LuIn2Bi2As (P-6m2)

This crystal was built from ScIn2P2As (P-6m2; itself a randomly generated crystal) by replacing P by Bi, then replacing Sc by Lu.

VASP relaxed the cell in PBE+D3(BJ), with PBE PAW potentials (As, In_d, Lu, Bi_d), a 500 eV cutoff, Gaussian smearing of 0.1 eV.

Computing times, on virtual CPUs of a shared server
Method | k-points | Work | Runs | Total CPU time
PBE+D3(BJ) (VASP) | 9×9×3 | 5 cells of 6 atoms, relaxed | 45 | 1.8 h
r2SCAN+rVV10 (VASP) | 9×9×3 | 2 cells of 6 atoms, relaxed | 8 | 4.4 h
This crystal was computed as one of a series. A total includes any relaxation, mostly from another method's geometry, and further runs for band edges, spin states, other properties or references, whose cells and meshes can differ.

A machine-learned potential finds that this structure, once disturbed, distorts and gains at least 46 meV per atom. The density of states is a broadened average over interpolated bands, and can be 20% or more from the value at the Fermi level itself.

Method | Formation energy (eV/atom) | Volume per atom (Å³) | Density of states at E_F (states/eV per atom)
PBE+D3(BJ) | −0.141 | 36.07 | 0.06

It has no band gap in PBE+D3(BJ).

The crystal is hexagonal, P-6m2 (No. 187), with a = 4.750 Å, c = 11.078 Å. Its sites are Bi 2i (2/3, 1/3, 0.1698); Lu 1f (2/3, 1/3, 1/2); As 1b (0, 0, 1/2); In 2g (0, 0, 0.2561).